Relaxed point defects in Ag2SiTe2Se (Cmc21)

Each is one defect in a periodic cell, named by the atoms that it adds and removes. Nearby atoms may have rearranged, and its site needn't be the most stable one. Unless it was free, the lattice is the bulk crystal's, which may come from another functional.

One Si vacancy (Ag16Se8Si7Te16, charge -3, atomic moments summing to 0.6 μB), relaxed in r2SCAN+rVV10:
47
Lattice="0 -7.4627 6.8729 0 -7.4627 -6.8729 13.0351 0 0" pbc="T T T"
Se 6.545 -6.397 -4.472
Se 0.005 -10.067 -4.418
Te 4.446 -9.77 -4.2
Te 8.557 -9.786 -4.235
Te 1.727 -5.853 -4.142
Te 11.359 -5.912 -4.066
Ag 10.973 -8.525 -3.604
Ag 2.043 -8.449 -3.576
Ag 4.337 -5.114 -3.569
Ag 8.772 -5.083 -3.58
Si 6.511 -8.58 -3.538
Se 6.504 -8.565 -1.078
Se 13.001 -12.142 -1.047
Se 13.031 -4.734 -1.023
Te 2.058 -8.818 -0.828
Te 10.955 -8.826 -0.838
Te 4.401 -5.259 -0.781
Te 8.635 -5.26 -0.785
Te 11.032 -1.469 -0.787
Te 1.98 -1.444 -0.754
Te 4.429 -12.676 -0.661
Te 8.623 -12.677 -0.644
Si 6.52 -6.359 -0.136
Ag 4.453 -2.574 -0.101
Ag 8.545 -2.573 -0.139
Si 6.522 -13.847 -0.048
Ag 4.468 -9.965 0.029
Ag 8.54 -9.961 0.011
Si 13.023 -9.942 -0.021
Si 13.025 -2.771 0.039
Ag 1.852 -13.76 0.083
Ag 1.777 -6.228 0.104
Ag 11.249 -6.24 0.107
Ag 11.154 -13.829 0.173
Se 13.032 -10.254 2.195
Se 6.526 -6.441 2.343
Te 4.393 -9.79 2.794
Te 8.618 -9.768 2.77
Te 2.061 -5.992 2.815
Te 10.972 -5.995 2.819
Ag 11.296 -8.702 3.324
Ag 1.73 -8.702 3.352
Si 6.501 -8.615 3.354
Ag 4.621 -4.946 3.473
Ag 8.42 -4.943 3.492
Si 13.034 -4.748 3.456
Se 6.497 -8.55 5.832

One interstitial Se atom (Ag16Se9Si8Te16, charge -2), loosely relaxed in r2SCAN+rVV10:
49
Lattice="0 -7.4627 6.8729 0 -7.4627 -6.8729 13.0351 0 0" pbc="T T T"
Se 5.085 -8.204 -5.78
Te 8.352 -9.618 -4.32
Se 6.791 -5.99 -4.272
Te 2.121 -5.96 -4.217
Te 10.989 -6.002 -4.161
Si 6.271 -8.257 -3.813
Ag 10.867 -8.701 -3.606
Si 0.029 -4.843 -3.512
Ag 4.613 -4.742 -3.489
Ag 1.81 -8.571 -3.446
Te 4.3 -9.838 -3.203
Ag 8.731 -4.653 -3.185
Se 6.716 -8.323 -1.137
Se 12.932 -4.808 -1.061
Se 0.047 -12.242 -1.033
Te 10.871 -9.016 -0.851
Te 8.481 -12.803 -0.751
Te 4.485 -12.631 -0.808
Te 4.48 -5.199 -0.77
Te 10.958 -1.377 -0.72
Te 1.923 -8.821 -0.645
Te 2.143 -1.647 -0.591
Te 8.682 -4.991 -0.518
Ag 4.667 -9.887 -0.29
Ag 8.333 -10.16 -0.233
Ag 8.282 -2.267 -0.215
Ag 2.077 -13.823 -0.137
Si 6.622 -6.312 -0.1
Si 12.981 -2.638 -0.093
Ag 11.028 -13.592 -0.045
Si 12.948 -10.076 -0.049
Ag 11.054 -6.426 0.027
Ag 1.914 -6.148 0.005
Si 6.374 -14.003 0.076
Ag 4.289 -3.281 1.075
Se 6.626 -6.38 2.273
Se 0.028 -10.132 2.402
Te 4.509 -9.659 2.413
Te 8.735 -9.695 2.437
Se 12.956 -2.672 2.371
Te 1.949 -6.128 2.76
Te 10.901 -5.954 2.756
Si 6.647 -8.577 3.101
Ag 4.544 -5.157 3.272
Ag 11.134 -8.621 3.424
Si 12.988 -4.812 3.396
Ag 8.409 -4.729 3.468
Ag 2.101 -8.815 3.565
Se 6.426 -8.491 5.334

One interstitial Se atom (Ag16Se9Si8Te16, charge -1, atomic moments summing to 0.7 μB), relaxed in r2SCAN+rVV10:
49
Lattice="0 -7.4627 6.8729 0 -7.4627 -6.8729 13.0351 0 0" pbc="T T T"
Se 4.948 -8.119 -5.683
Te 8.36 -9.594 -4.352
Se 6.846 -5.989 -4.318
Te 2.151 -5.968 -4.19
Te 11.003 -6.026 -4.166
Si 6.303 -8.241 -3.797
Ag 10.901 -8.725 -3.601
Si 0.034 -4.859 -3.514
Ag 4.673 -4.752 -3.493
Ag 1.753 -8.554 -3.355
Te 4.317 -9.873 -3.193
Ag 8.767 -4.642 -3.199
Se 6.687 -8.322 -1.133
Se 12.917 -4.817 -1.07
Se 0.046 -12.252 -1.042
Te 8.469 -12.778 -0.761
Te 4.425 -12.66 -0.825
Te 10.891 -9.016 -0.847
Te 4.479 -5.193 -0.775
Te 10.954 -1.376 -0.732
Te 1.948 -8.828 -0.597
Te 2.132 -1.66 -0.642
Te 8.68 -5.019 -0.534
Ag 4.695 -9.927 -0.333
Ag 8.349 -10.125 -0.227
Ag 8.299 -2.291 -0.24
Ag 1.987 -13.868 -0.076
Ag 11.019 -13.597 -0.053
Si 6.609 -6.3 -0.075
Si 12.972 -2.646 -0.104
Si 12.959 -10.102 -0.044
Ag 1.907 -6.131 -0.016
Si 6.376 -14.002 0.055
Ag 11.058 -6.434 0.052
Ag 4.292 -3.214 1.016
Se 6.627 -6.356 2.306
Se 0.031 -10.153 2.399
Te 4.545 -9.672 2.393
Se 12.99 -2.678 2.358
Te 8.733 -9.668 2.455
Te 1.949 -6.147 2.738
Te 10.899 -5.944 2.766
Si 6.653 -8.553 3.146
Ag 4.511 -5.131 3.232
Ag 11.151 -8.614 3.414
Si 12.997 -4.815 3.386
Ag 2.118 -8.84 3.512
Ag 8.422 -4.687 3.463
Se 6.368 -8.514 5.403

One interstitial Te atom (Ag16Se8Si8Te17, charge -2), loosely relaxed in r2SCAN+rVV10:
49
Lattice="0 -7.4627 6.8729 0 -7.4627 -6.8729 13.0351 0 0" pbc="T T T"
Te 4.833 -8.14 -5.511
Te 8.394 -9.726 -4.307
Te 2.152 -5.953 -4.167
Te 11.023 -6.038 -4.154
Se 7.012 -6.038 -4.13
Ag 10.907 -8.755 -3.68
Si 6.416 -8.352 -3.578
Ag 1.951 -8.63 -3.508
Si 0.041 -4.851 -3.52
Ag 4.757 -4.826 -3.506
Te 4.334 -10.103 -3.197
Ag 8.903 -4.565 -3.089
Se 6.635 -8.408 -1.074
Se 12.912 -4.776 -1.074
Se 0.098 -12.227 -1.044
Te 10.913 -8.973 -0.913
Te 4.453 -5.415 -0.819
Te 2.031 -1.547 -0.76
Te 4.578 -12.657 -0.738
Te 8.562 -12.737 -0.741
Te 1.905 -8.781 -0.681
Te 10.892 -1.366 -0.651
Te 8.72 -5.026 -0.449
Ag 4.463 -9.955 -0.325
Ag 8.431 -10.094 -0.23
Ag 8.206 -2.306 -0.196
Ag 2.103 -13.757 -0.081
Si 12.952 -10.065 -0.066
Si 6.651 -6.334 -0.08
Si 12.944 -2.618 -0.111
Ag 11.086 -13.558 -0.043
Ag 1.812 -6.139 0.039
Ag 11.133 -6.442 0.072
Ag 4.414 -3.015 0.214
Si 6.538 -13.929 0.283
Se 6.666 -6.463 2.278
Se 0 -2.674 2.341
Se 13.03 -10.142 2.378
Te 4.559 -9.753 2.396
Te 8.786 -9.683 2.441
Te 2.017 -6.127 2.756
Te 10.973 -5.981 2.783
Si 6.665 -8.66 3.163
Ag 4.619 -5.352 3.346
Ag 2.122 -8.853 3.37
Si 0.019 -4.813 3.388
Ag 11.156 -8.635 3.511
Ag 8.442 -4.84 3.455
Se 6.449 -8.445 5.37

One interstitial Ag atom (Ag17Se8Si8Te16, charge +1), relaxed in r2SCAN+rVV10:
49
Lattice="0 -7.4627 6.8729 0 -7.4627 -6.8729 13.0351 0 0" pbc="T T T"
Se 6.542 -6.515 -4.517
Te 4.426 -9.784 -4.151
Te 8.594 -9.778 -4.18
Te 2.088 -6.003 -4.147
Te 10.948 -6.005 -4.12
Ag 1.948 -8.653 -3.469
Si 6.512 -8.669 -3.473
Ag 11.084 -8.671 -3.502
Ag 4.654 -4.899 -3.546
Ag 8.409 -4.864 -3.504
Si 0.004 -4.849 -3.501
Se 13.02 -12.277 -1.087
Se 13.016 -4.797 -1.063
Se 6.502 -8.567 -1.041
Te 11.02 -8.896 -0.77
Te 4.455 -5.222 -0.799
Te 8.587 -5.215 -0.761
Te 4.442 -12.68 -0.709
Te 8.591 -12.659 -0.66
Te 2.032 -8.891 -0.74
Te 2.079 -1.459 -0.683
Te 10.962 -1.472 -0.716
Si 6.514 -13.887 -0.058
Si 0.004 -10.138 -0.086
Si 6.517 -6.382 -0.096
Ag 1.95 -6.228 -0.056
Si 0.001 -2.652 -0.063
Ag 11.131 -13.756 0.034
Ag 1.898 -13.723 0.002
Ag 4.447 -9.977 0
Ag 8.584 -9.924 -0.029
Ag 11.08 -6.256 0.008
Ag 4.573 -2.6 -0.008
Ag 8.454 -2.57 -0.043
Ag 6.542 -11.191 1.383
Se 0.034 -10.184 2.336
Se 6.531 -6.364 2.367
Se 0.007 -2.671 2.364
Te 2.07 -5.997 2.679
Te 10.951 -6.007 2.736
Te 4.388 -9.649 2.792
Te 8.66 -9.625 2.772
Si -0.001 -4.821 3.347
Si 6.521 -8.494 3.388
Ag 4.565 -4.954 3.435
Ag 1.746 -8.57 3.513
Ag 11.338 -8.601 3.481
Ag 8.466 -4.924 3.489
Se 6.502 -8.557 5.807

One interstitial Si atom (Ag16Se8Si9Te16, charge +2), loosely relaxed in r2SCAN+rVV10:
49
Lattice="0 -7.4627 6.8729 0 -7.4627 -6.8729 13.0351 0 0" pbc="T T T"
Se 6.538 -6.338 -4.517
Te 2.053 -6.031 -4.225
Te 10.964 -5.989 -4.189
Te 4.416 -9.667 -4.082
Te 8.602 -9.691 -4.091
Si 0.005 -4.805 -3.551
Ag 4.525 -4.981 -3.47
Ag 11.406 -8.546 -3.379
Si 6.518 -8.413 -3.421
Ag 8.492 -4.923 -3.429
Ag 1.659 -8.565 -3.334
Se 13.028 -12.225 -1.094
Se 6.495 -8.372 -1.051
Se 13.033 -4.775 -1.12
Te 4.453 -12.619 -0.746
Te 8.616 -12.612 -0.702
Te 2.112 -8.916 -0.692
Te 10.942 -8.914 -0.733
Te 4.378 -5.131 -0.735
Te 8.68 -5.142 -0.711
Te 2.058 -1.411 -0.733
Te 10.984 -1.42 -0.743
Si 6.53 -13.787 -0.11
Ag 1.935 -13.67 -0.082
Si 0.002 -10.087 -0.086
Ag 8.381 -9.951 -0.066
Si 0.004 -2.645 -0.1
Ag 11.123 -13.7 -0.037
Ag 4.657 -9.986 0.006
Ag 1.864 -6.267 -0.01
Ag 11.195 -6.284 0.028
Si 6.522 -6.172 0.01
Ag 4.526 -2.503 0.028
Ag 8.505 -2.499 0.015
Si 6.512 -3.651 1.426
Se 0.014 -10.115 2.343
Se 0.018 -2.731 2.315
Se 6.525 -6.475 2.419
Te 4.426 -9.792 2.732
Te 8.597 -9.771 2.671
Te 2.086 -6.014 2.711
Te 10.955 -6.037 2.741
Ag 1.957 -8.663 3.415
Si 6.517 -8.675 3.379
Ag 11.071 -8.705 3.397
Si 0.002 -4.853 3.352
Ag 4.607 -4.912 3.398
Ag 8.439 -4.937 3.441
Se 6.516 -8.5 5.825

One interstitial Si atom (Ag16Se8Si9Te16, charge +1, atomic moments summing to 0.6 μB), loosely relaxed in r2SCAN+rVV10:
49
Lattice="0 -7.4627 6.8729 0 -7.4627 -6.8729 13.0351 0 0" pbc="T T T"
Se 6.528 -6.378 -4.512
Te 2.038 -6.067 -4.215
Te 10.977 -6.031 -4.204
Te 4.419 -9.718 -4.049
Te 8.585 -9.745 -4.043
Ag 4.513 -4.965 -3.552
Ag 8.508 -4.924 -3.535
Si -0.001 -4.829 -3.547
Ag 11.321 -8.601 -3.362
Si 6.508 -8.458 -3.399
Ag 1.732 -8.624 -3.329
Se 13.029 -12.22 -1.096
Se 6.486 -8.242 -1.062
Se 0.004 -4.775 -1.108
Te 8.717 -5.16 -0.821
Te 4.339 -5.143 -0.825
Te 10.999 -1.404 -0.752
Te 4.468 -12.591 -0.707
Te 2.125 -8.942 -0.666
Te 10.929 -8.92 -0.696
Te 2.053 -1.385 -0.732
Te 8.59 -12.558 -0.647
Si 6.529 -13.798 -0.075
Ag 11.094 -13.678 -0.07
Ag 1.956 -13.645 -0.082
Si 0 -10.082 -0.081
Ag 8.276 -9.871 -0.077
Si 0.011 -2.636 -0.097
Ag 4.767 -9.933 -0.021
Ag 1.877 -6.286 0.002
Ag 11.188 -6.278 0.045
Ag 8.587 -2.562 0.03
Ag 4.482 -2.544 0.03
Si 6.523 -5.941 0.13
Si 6.525 -3.641 1.166
Se 0.007 -2.721 2.325
Se 0.015 -10.135 2.355
Se 6.522 -6.51 2.482
Te 4.443 -9.779 2.702
Te 8.585 -9.763 2.656
Te 2.09 -6.014 2.721
Te 10.937 -6.03 2.756
Si 13.033 -4.859 3.344
Ag 1.976 -8.679 3.407
Si 6.52 -8.658 3.439
Ag 11.06 -8.713 3.38
Ag 4.64 -4.945 3.433
Ag 8.396 -4.974 3.497
Se 6.537 -8.514 5.879

Se in place of one Ag atom (Ag15Se9Si8Te16, charge +1), loosely relaxed in r2SCAN+rVV10:
48
Lattice="0 -7.4627 6.8729 0 -7.4627 -6.8729 13.0351 0 0" pbc="T T T"
Se 6.543 -6.424 -4.517
Te 10.954 -6.004 -4.263
Te 8.558 -9.746 -4.192
Te 4.437 -9.81 -4.094
Te 2.125 -5.98 -3.843
Si 12.949 -4.754 -3.57
Ag 1.919 -8.769 -3.471
Si 6.502 -8.579 -3.502
Ag 11.039 -8.634 -3.519
Ag 8.468 -4.913 -3.464
Ag 4.789 -4.827 -3.411
Se 0.193 -12.232 -1.122
Se 6.517 -8.542 -1.056
Se 12.854 -4.766 -1.133
Te 10.916 -8.926 -0.802
Te 2.14 -1.733 -0.794
Te 4.492 -12.556 -0.696
Te 8.605 -12.637 -0.747
Te 2.011 -8.837 -0.723
Te 4.442 -5.224 -0.726
Te 8.553 -5.166 -0.732
Te 10.937 -1.381 -0.738
Si 12.99 -10.102 -0.166
Ag 1.822 -6.152 -0.162
Si 6.579 -13.843 -0.051
Ag 11.236 -13.627 -0.129
Si 6.513 -6.39 -0.067
Si 12.96 -2.638 -0.101
Ag 8.417 -2.504 -0.056
Ag 8.456 -9.999 -0.009
Ag 4.5 -9.849 0.021
Ag 11.002 -6.321 -0.001
Ag 4.757 -2.635 0.092
Se 2.712 -14.145 0.549
Se 0.008 -10.098 2.29
Se 12.974 -2.644 2.327
Se 6.467 -6.377 2.377
Te 1.956 -5.978 2.591
Te 8.581 -9.713 2.71
Te 10.925 -5.99 2.709
Te 4.398 -9.695 2.753
Si 6.506 -8.535 3.335
Ag 11.114 -8.647 3.407
Ag 1.868 -8.543 3.45
Ag 4.398 -5.031 3.427
Ag 8.425 -4.923 3.396
Si 12.965 -4.769 3.38
Se 6.477 -8.494 5.78

Te in place of one Ag atom (Ag15Se8Si8Te17, charge +3), loosely relaxed in r2SCAN+rVV10:
48
Lattice="0 -7.4627 6.8729 0 -7.4627 -6.8729 13.0351 0 0" pbc="T T T"
Se 6.512 -6.512 -4.515
Te 2.146 -5.988 -4.176
Te 10.896 -5.929 -4.187
Te 4.492 -9.839 -4.079
Te 8.656 -9.792 -4.115
Si 12.972 -4.735 -3.629
Ag 1.972 -8.723 -3.536
Si 6.572 -8.636 -3.457
Ag 8.306 -4.906 -3.452
Ag 11.069 -8.554 -3.37
Ag 4.865 -4.808 -3.368
Se 12.682 -11.946 -1.199
Se 0.02 -4.743 -1.187
Se 6.533 -8.567 -1.038
Te 10.936 -1.418 -0.859
Te 2.037 -8.788 -0.812
Te 8.513 -5.124 -0.763
Te 8.579 -12.666 -0.75
Te 4.553 -12.607 -0.698
Te 10.859 -8.755 -0.663
Te 4.365 -5.314 -0.749
Te 2.32 -1.86 -0.513
Ag 11.044 -6.085 -0.153
Te 1.569 -14.084 -0.064
Si 12.972 -9.881 -0.122
Si 6.502 -6.41 -0.078
Si 12.961 -2.635 -0.111
Si 6.566 -13.91 -0.04
Ag 11.133 -13.75 -0.003
Ag 8.469 -10.038 0.003
Ag 4.461 -9.908 -0.025
Ag 8.44 -2.498 0.047
Ag 1.788 -6.233 0.118
Ag 5.182 -2.89 0.213
Se 0.157 -10.053 2.332
Se 12.943 -2.59 2.306
Se 6.546 -6.389 2.352
Te 11.002 -6.033 2.588
Te 4.416 -9.698 2.709
Te 8.593 -9.75 2.706
Te 2.032 -5.976 2.802
Ag 11.142 -8.689 3.293
Si 6.52 -8.549 3.297
Si 12.968 -4.718 3.308
Ag 8.586 -5.012 3.405
Ag 4.557 -5.035 3.453
Ag 2.025 -8.545 3.754
Se 6.517 -8.515 5.76

Te in place of one Ag atom (Ag15Se8Si8Te17, charge +1), relaxed in r2SCAN+rVV10:
48
Lattice="0 -7.4627 6.8729 0 -7.4627 -6.8729 13.0351 0 0" pbc="T T T"
Te 2.618 -6.837 -6.255
Se 6.509 -6.439 -4.529
Te 10.932 -5.992 -4.296
Te 8.541 -9.742 -4.21
Te 4.422 -9.852 -4.04
Ag 1.922 -8.659 -3.551
Te 2.108 -5.853 -3.621
Si 6.485 -8.585 -3.497
Ag 11.013 -8.614 -3.529
Ag 8.445 -4.928 -3.489
Si 12.886 -4.728 -3.516
Ag 4.897 -4.769 -3.335
Se 0.254 -12.21 -1.139
Se 6.49 -8.537 -1.056
Se 12.683 -4.779 -1.089
Te 2.177 -2.019 -0.903
Te 4.489 -12.571 -0.758
Te 10.907 -8.975 -0.823
Te 1.986 -8.792 -0.759
Te 8.573 -5.183 -0.758
Te 10.964 -1.325 -0.753
Te 8.611 -12.614 -0.715
Te 4.461 -5.193 -0.68
Ag 11.285 -13.579 -0.154
Si 13.001 -10.097 -0.16
Ag 1.774 -6.092 -0.228
Si 6.581 -13.83 -0.067
Si 6.528 -6.386 -0.074
Si 12.941 -2.653 -0.107
Ag 8.471 -2.516 -0.076
Ag 8.427 -9.971 -0.006
Ag 4.431 -9.866 -0.034
Ag 10.921 -6.42 0.093
Ag 4.934 -2.634 0.178
Se 0.035 -10.094 2.294
Se 12.97 -2.615 2.322
Se 6.511 -6.391 2.365
Te 1.942 -5.975 2.534
Te 4.422 -9.69 2.71
Te 8.603 -9.724 2.71
Te 10.915 -5.963 2.772
Si 6.527 -8.544 3.317
Ag 11.138 -8.649 3.379
Ag 4.401 -5.103 3.361
Ag 8.406 -4.898 3.438
Si 12.981 -4.747 3.369
Ag 1.905 -8.508 3.458
Se 6.522 -8.481 5.766

Te in place of one Ag atom (Ag15Se8Si8Te17, charge +2, atomic moments summing to 0.7 μB), relaxed in r2SCAN+rVV10:
48
Lattice="0 -7.4627 6.8729 0 -7.4627 -6.8729 13.0351 0 0" pbc="T T T"
Se 6.556 -6.445 -4.513
Te 2.087 -6.011 -4.281
Te 4.486 -9.761 -4.149
Te 8.623 -9.788 -4.108
Te 10.882 -5.923 -4.113
Si 12.98 -4.758 -3.572
Ag 1.952 -8.677 -3.488
Si 6.558 -8.566 -3.485
Ag 4.66 -4.892 -3.524
Ag 11.081 -8.595 -3.419
Ag 8.321 -4.817 -3.44
Se 12.36 -11.878 -1.266
Se 6.552 -8.536 -1.065
Se 0.206 -4.848 -1.141
Te 10.891 -1.669 -0.871
Te 2.1 -8.897 -0.77
Te 4.407 -5.236 -0.808
Te 8.825 -12.762 -0.658
Te 10.907 -8.661 -0.675
Te 8.549 -5.132 -0.748
Te 4.576 -12.648 -0.614
Te 2.232 -1.69 -0.593
Ag 8.528 -10.081 -0.156
Te 1.253 -14.031 -0.114
Si 6.67 -13.8 -0.077
Si 12.971 -9.904 -0.128
Si 6.512 -6.38 -0.092
Ag 11.129 -6.019 -0.098
Si 12.994 -2.737 -0.119
Ag 4.6 -9.967 -0.004
Ag 5.094 -2.759 0.114
Ag 8.293 -2.545 0.073
Ag 11.417 -14.175 0.223
Ag 2.027 -6.332 0.221
Se 0.06 -10.064 2.35
Se 6.504 -6.348 2.343
Se 12.978 -2.623 2.297
Te 8.547 -9.705 2.581
Te 10.953 -6.003 2.624
Te 4.409 -9.685 2.724
Te 2.059 -5.924 2.906
Ag 11.055 -8.649 3.313
Si 6.51 -8.509 3.302
Si 12.955 -4.735 3.339
Ag 8.489 -4.978 3.525
Ag 1.965 -8.586 3.591
Ag 4.624 -4.906 3.565
Se 6.559 -8.447 5.734

Ag in place of one Se atom (Ag17Se7Si8Te16, charge +1), loosely relaxed in r2SCAN+rVV10:
48
Lattice="0 -7.4627 6.8729 0 -7.4627 -6.8729 13.0351 0 0" pbc="T T T"
Se 6.53 -6.372 -4.503
Se 0.027 -10.045 -4.378
Te 2.083 -5.979 -4.311
Te 10.974 -6.027 -4.283
Te 4.456 -9.723 -4.152
Te 8.568 -9.723 -4.188
Si 0.001 -4.828 -3.605
Ag 11.027 -8.615 -3.476
Ag 2.018 -8.548 -3.456
Si 6.518 -8.532 -3.507
Ag 4.551 -4.909 -3.523
Ag 8.532 -4.912 -3.509
Se 6.522 -8.518 -1.062
Ag 13.028 -4.953 -1.12
Se 13.021 -12.268 -1.045
Te 8.569 -12.641 -0.765
Te 2.094 -8.97 -0.773
Te 10.92 -9.014 -0.791
Te 8.58 -5.151 -0.768
Te 4.456 -5.144 -0.787
Te 4.488 -12.585 -0.734
Te 11.01 -1.568 -0.679
Te 2.023 -1.527 -0.627
Ag 11.022 -13.807 -0.155
Ag 2.033 -13.742 -0.179
Si 6.522 -13.844 -0.061
Si 13.033 -10.106 -0.086
Si 6.514 -6.362 -0.097
Ag 8.464 -2.499 -0.056
Ag 4.561 -2.504 -0.009
Ag 4.618 -9.956 0.091
Ag 8.398 -10.022 0.067
Ag 10.876 -6.481 0.1
Ag 2.154 -6.425 0.1
Si 0.01 -2.831 0.083
Se 0.009 -10.128 2.327
Se 6.508 -6.387 2.338
Te 2.059 -5.935 2.745
Te 10.979 -5.933 2.735
Te 4.384 -9.674 2.792
Te 8.625 -9.678 2.766
Si 6.509 -8.539 3.359
Ag 4.604 -4.907 3.407
Ag 8.432 -4.905 3.38
Si 0.001 -4.733 3.402
Ag 11.18 -8.575 3.498
Ag 1.841 -8.565 3.555
Se 6.501 -8.517 5.808

Ag in place of one Se atom (Ag17Se7Si8Te16, charge -1), loosely relaxed in r2SCAN+rVV10:
48
Lattice="0 -7.4627 6.8729 0 -7.4627 -6.8729 13.0351 0 0" pbc="T T T"
Te 11.006 -6.151 -4.762
Se 6.499 -6.358 -4.497
Te 2.07 -5.885 -4.399
Te 8.55 -9.711 -4.273
Se 0.212 -9.982 -4.17
Te 4.42 -9.686 -4.185
Ag 8.716 -4.995 -3.684
Si 12.908 -4.93 -3.682
Ag 11.035 -8.561 -3.548
Si 6.505 -8.541 -3.528
Ag 4.518 -4.961 -3.34
Ag 2.154 -8.326 -3.198
Ag 12.328 -4.356 -1.469
Se 6.513 -8.611 -1.077
Se 0.087 -12.139 -0.978
Te 10.871 -8.925 -0.852
Te 8.584 -5.244 -0.867
Te 8.58 -12.7 -0.754
Te 4.447 -12.564 -0.824
Te 2.03 -1.654 -0.753
Ag 11.141 -14.138 -0.636
Te 4.346 -5.349 -0.638
Te 1.916 -8.4 -0.489
Te 11.098 -2.011 -0.503
Ag 2.034 -13.905 -0.203
Si 6.512 -6.427 -0.154
Si 6.467 -13.801 -0.085
Ag 4.349 -9.881 -0.069
Si 13.016 -9.928 -0.076
Ag 4.537 -2.642 -0.069
Ag 8.26 -2.613 -0.113
Ag 8.478 -10.06 0.119
Ag 11.071 -6.406 0.112
Ag 0.951 -5.652 0.314
Si 0.321 -3.118 0.391
Se 12.834 -10.162 2.248
Se 6.595 -6.428 2.299
Te 4.468 -9.771 2.712
Te 8.721 -9.664 2.846
Te 2.096 -6.058 2.823
Te 11.067 -5.817 2.777
Si 6.547 -8.573 3.325
Ag 4.655 -4.9 3.292
Ag 1.791 -8.812 3.358
Ag 8.406 -4.849 3.428
Si 0.153 -4.684 3.555
Ag 11.204 -8.302 3.881
Se 6.422 -8.485 5.774

Ag in place of one Se atom (Ag17Se7Si8Te16, charge -3), loosely relaxed in r2SCAN+rVV10:
48
Lattice="0 -7.4627 6.8729 0 -7.4627 -6.8729 13.0351 0 0" pbc="T T T"
Te 11.022 -6.087 -4.745
Se 6.468 -6.392 -4.449
Se 0.051 -10.032 -4.297
Te 8.535 -9.746 -4.254
Te 4.439 -9.789 -4.204
Te 2.002 -5.98 -4.247
Si 6.482 -8.587 -3.484
Ag 10.966 -8.493 -3.487
Ag 8.687 -5.157 -3.496
Si 12.88 -4.885 -3.523
Ag 2.082 -8.562 -3.302
Ag 4.461 -4.953 -3.318
Ag 11.909 -4.435 -1.361
Se 6.484 -8.418 -1.137
Se 0.252 -12.081 -1.048
Se 6.507 -1.121 -0.994
Te 10.884 -8.921 -0.778
Te 9.156 -5.289 -0.77
Te 8.522 -12.672 -0.743
Te 4.467 -12.555 -0.744
Te 2.044 -1.503 -0.744
Ag 11.204 -13.826 -0.626
Te 1.93 -8.368 -0.567
Te 4.051 -5.325 -0.646
Te 11.186 -1.7 -0.613
Si 6.516 -6.032 -0.269
Ag 2.051 -13.8 -0.054
Si 0.025 -9.92 -0.119
Ag 4.4 -9.769 -0.1
Ag 8.524 -2.669 -0.137
Ag 4.487 -2.644 -0.118
Si 6.467 -13.845 -0.034
Ag 8.35 -9.979 0.002
Ag 1.106 -5.497 0.039
Si 0.258 -3.052 0.188
Ag 11.432 -6.514 0.431
Se 0 -10.19 2.22
Se 6.531 -6.475 2.3
Te 4.469 -9.778 2.702
Te 2.044 -6.022 2.68
Te 8.54 -9.827 2.765
Te 11.007 -6.012 3.082
Ag 1.89 -8.723 3.385
Si 6.508 -8.521 3.411
Ag 4.615 -5.006 3.367
Ag 8.335 -4.91 3.377
Ag 11.102 -8.872 3.48
Si 0.091 -4.721 3.483

Ag in place of one Te atom (Ag17Se8Si8Te15, charge +1), relaxed in r2SCAN+rVV10:
48
Lattice="0 -7.4627 6.8729 0 -7.4627 -6.8729 13.0351 0 0" pbc="T T T"
Ag 1.738 -6.413 -5.57
Se 6.762 -6.458 -4.56
Te 4.521 -9.794 -4.283
Te 11.122 -6.011 -4.265
Te 8.62 -9.801 -4.225
Si 0.306 -4.984 -3.871
Ag 2.029 -8.694 -3.686
Si 6.571 -8.594 -3.568
Ag 11.078 -8.638 -3.509
Ag 5.118 -4.784 -3.443
Ag 8.628 -4.818 -3.437
Ag 2.428 -5.956 -2.884
Se 12.961 -4.673 -1.272
Se 0.122 -12.28 -1.065
Se 6.404 -8.581 -1.126
Te 2.017 -8.79 -0.918
Te 8.469 -12.623 -0.827
Te 10.912 -8.949 -0.78
Te 4.339 -5.174 -0.833
Te 10.928 -1.458 -0.795
Te 8.538 -5.236 -0.723
Te 4.191 -12.828 -0.472
Te 1.946 -1.141 -0.509
Ag 11.03 -13.689 -0.163
Si 13.028 -10.088 -0.201
Ag 4.413 -2.474 -0.181
Si 6.432 -13.836 -0.096
Ag 4.399 -10.087 -0.138
Si 6.443 -6.43 -0.148
Ag 11.184 -6.288 -0.092
Ag 1.682 -6.181 -0.062
Si 13.002 -2.622 -0.087
Ag 8.409 -2.532 -0.106
Ag 8.369 -9.994 -0.035
Se 0.198 -10.188 2.207
Se 6.385 -6.361 2.307
Se 13.001 -2.696 2.354
Te 4.397 -9.742 2.643
Te 2.076 -5.989 2.635
Te 8.613 -9.64 2.668
Te 11.003 -6.058 2.664
Si 6.481 -8.527 3.288
Ag 8.455 -5.004 3.29
Ag 11.295 -8.725 3.35
Si 0.007 -4.837 3.376
Ag 1.975 -8.553 3.581
Ag 4.446 -4.89 3.681
Se 6.451 -8.516 5.729
